Relaxed structures: P63/mmc Sr(10-11) on Cmcm SrSn(010)

4 cells of Sr(10-11) on 6 of SrSn(010), with [01-1-1] along [100]; the film is strained by +1.9% and −2.0% in the plane and +0.0% along its normal. The learned potential PET-MAD placed the film on the substrate, for up to three pairs of terminations. DFT then relaxed up to 6 Å on each side of the interface, with the rest of the substrate held and the rest of the film rigid, and the same atoms of each slab alone.

The interface (Sn24Sr56), relaxed in r2SCAN+rVV10:
80
Lattice="0 10.1416 0 -13.4987 0 0 0 0 35.84" pbc="T T F"
Sr -12.372 2.539 6.867
Sr -7.873 2.539 6.867
Sr -3.373 2.539 6.867
Sr -12.372 7.61 6.867
Sr -7.873 7.61 6.867
Sr -3.373 7.61 6.867
Sn -10.124 0.001 7.378
Sn -5.625 0.001 7.378
Sn -1.125 0.001 7.378
Sn -10.124 5.072 7.378
Sn -5.625 5.072 7.378
Sn -1.125 5.072 7.378
Sn -12.373 0.001 9.335
Sn -7.873 0.001 9.335
Sn -3.374 0.001 9.335
Sn -12.373 5.072 9.335
Sn -7.873 5.072 9.335
Sn -3.374 5.072 9.335
Sr -10.125 2.537 10.043
Sr -5.625 2.537 10.043
Sr -1.126 2.537 10.043
Sr -10.125 7.607 10.043
Sr -5.625 7.607 10.043
Sr -1.126 7.607 10.043
Sr -7.862 5.074 12.726
Sr -7.883 10.138 12.725
Sr -3.331 0.004 12.807
Sr -12.407 5.079 12.796
Sr -3.349 5.072 12.798
Sr -12.404 10.14 12.798
Sn -10.19 2.534 13.428
Sn -5.569 2.539 13.441
Sn -10.184 7.608 13.433
Sn -5.541 7.608 13.433
Sn -1.148 2.545 13.538
Sn -1.096 7.625 13.558
Sn -7.874 2.52 15.284
Sn -7.874 7.591 15.26
Sn -12.374 2.543 15.526
Sn -3.394 2.533 15.631
Sn -12.309 7.592 15.645
Sn -3.395 7.632 15.586
Sr -10.01 5.027 15.818
Sr -5.725 10.139 15.797
Sr -10.044 0 15.883
Sr -5.715 5.064 15.879
Sr -1.167 5.123 15.896
Sr -1.083 0.007 15.975
Sr -7.59 7.942 18.666
Sr -8.082 2.554 18.834
Sr -0.442 2.919 18.783
Sr -3.931 0.878 18.862
Sr -11.437 6.016 19.002
Sr -1.637 7.669 19.056
Sr -4.363 4.838 19.389
Sr -11.621 9.968 19.359
Sr -8.01 5.563 21.96
Sr -4.653 8.148 22.023
Sr -1.258 0.546 22.05
Sr -11.286 3.063 22.059
Sr -8.588 9.914 22.346
Sr -1.709 4.849 22.394
Sr -5.234 2.32 22.53
Sr -11.98 7.433 22.649
Sr -11.874 0.427 25.299
Sr -8.5 2.962 25.299
Sr -5.125 5.497 25.299
Sr -1.75 8.033 25.299
Sr -2.386 2.155 25.768
Sr -12.51 4.691 25.768
Sr -9.135 7.226 25.768
Sr -5.76 9.761 25.768
Sr -9.032 0.245 28.531
Sr -5.658 2.78 28.531
Sr -2.283 5.315 28.531
Sr -12.407 7.851 28.531
Sr -13.028 1.998 28.958
Sr -9.653 4.534 28.958
Sr -6.278 7.069 28.958
Sr -2.904 9.604 28.958

The strained slab of P63/mmc Sr(10-11) alone (Sr32), relaxed in r2SCAN+rVV10:
32
Lattice="0 10.1416 0 -13.4987 0 0 0 0 24" pbc="T T F"
Sr -4.018 0.72 6.93
Sr -0.643 3.256 6.93
Sr -10.767 5.791 6.93
Sr -7.392 8.326 6.93
Sr -8.021 2.467 7.357
Sr -4.647 5.002 7.357
Sr -1.272 7.538 7.357
Sr -11.396 10.073 7.357
Sr -1.18 0.562 10.127
Sr -11.304 3.098 10.127
Sr -7.929 5.633 10.127
Sr -4.554 8.168 10.127
Sr -5.199 2.303 10.585
Sr -1.825 4.838 10.585
Sr -11.949 7.373 10.585
Sr -8.574 9.909 10.585
Sr -11.863 0.424 13.411
Sr -8.488 2.96 13.411
Sr -5.113 5.495 13.411
Sr -1.738 8.03 13.411
Sr -2.374 2.153 13.88
Sr -12.498 4.688 13.88
Sr -9.123 7.224 13.88
Sr -5.748 9.759 13.88
Sr -9.021 0.242 16.643
Sr -5.646 2.778 16.643
Sr -2.271 5.313 16.643
Sr -12.395 7.848 16.643
Sr -13.016 1.996 17.07
Sr -9.641 4.531 17.07
Sr -6.266 7.067 17.07
Sr -2.892 9.602 17.07
